Relaxed crystal structures

K4AuI3 (Cmmm), relaxed in r2SCAN+rVV10:
{"group": "Cmmm", "cell": {"a": 9.771, "b": 13.821, "c": 4.888}, "sites": [["K", "4g", 0.2585, 0, 0], ["K", "4j", 0, 0.2545, 0.5], ["Au", "2c", 0.5, 0, 0.5], ["I", "2d", 0, 0, 0.5], ["I", "4e", 0.25, 0.25, 0]]}

CsKI2 (R-3m), relaxed in r2SCAN+rVV10:
{"group": "R-3m", "cell": {"a": 5.152, "c": 25.744}, "sites": [["K", "3a", 0, 0, 0], ["Cs", "3b", 0, 0, 0.5], ["I", "6c", 0, 0, 0.2588]]}

KI (P63/mmc), relaxed in r2SCAN+rVV10:
{"group": "P6_3/mmc", "cell": {"a": 5.971, "c": 6.975}, "sites": [["K", "2c", "1/3", "2/3", 0.25], ["I", "2d", "1/3", "2/3", 0.75]]}

KI (Cmcm), relaxed in r2SCAN:
{"group": "Cmcm", "cell": {"a": 4.524, "b": 13.448, "c": 5.528}, "sites": [["K", "4c", 0, 0.384, 0.25], ["I", "4c", 0, 0.1223, 0.25]]}

CsKI2 (P4/nmm), relaxed in r2SCAN+rVV10:
{"group": "P4/nmm", "origin": 2, "cell": {"a": 5.243, "c": 14.648}, "sites": [["Cs", "2c", 0.25, 0.25, 0.1262], ["I", "2c", 0.25, 0.25, 0.3832], ["K", "2c", 0.25, 0.25, 0.6197], ["I", "2c", 0.25, 0.25, 0.8615]]}

CsKI2 (P4/mmm), relaxed in r2SCAN+rVV10:
{"group": "P4/mmm", "cell": {"a": 5.239, "c": 7.408}, "sites": [["Cs", "1a", 0, 0, 0], ["K", "1d", 0.5, 0.5, 0.5], ["I", "1c", 0.5, 0.5, 0], ["I", "1b", 0, 0, 0.5]]}

CsKI2 (P4/mmm), relaxed in r2SCAN:
{"group": "P4/mmm", "cell": {"a": 5.309, "c": 7.508}, "sites": [["Cs", "1a", 0, 0, 0], ["K", "1d", 0.5, 0.5, 0.5], ["I", "1c", 0.5, 0.5, 0], ["I", "1b", 0, 0, 0.5]]}

CsKI2 (P4/mmm), relaxed in r2SCAN+rVV10:
{"group": "P4/mmm", "cell": {"a": 4.373, "c": 8.86}, "sites": [["K", "1a", 0, 0, 0], ["Cs", "1b", 0, 0, 0.5], ["I", "2h", 0.5, 0.5, 0.2341]]}

CsKI2 (Fd-3m), relaxed in r2SCAN+rVV10:
{"group": "Fd-3m", "origin": 2, "cell": {"a": 14.673}, "sites": [["K", "16c", 0, 0, 0], ["Cs", "16d", 0.5, 0.5, 0.5], ["I", "32e", 0.2411, 0.2411, 0.2411]]}
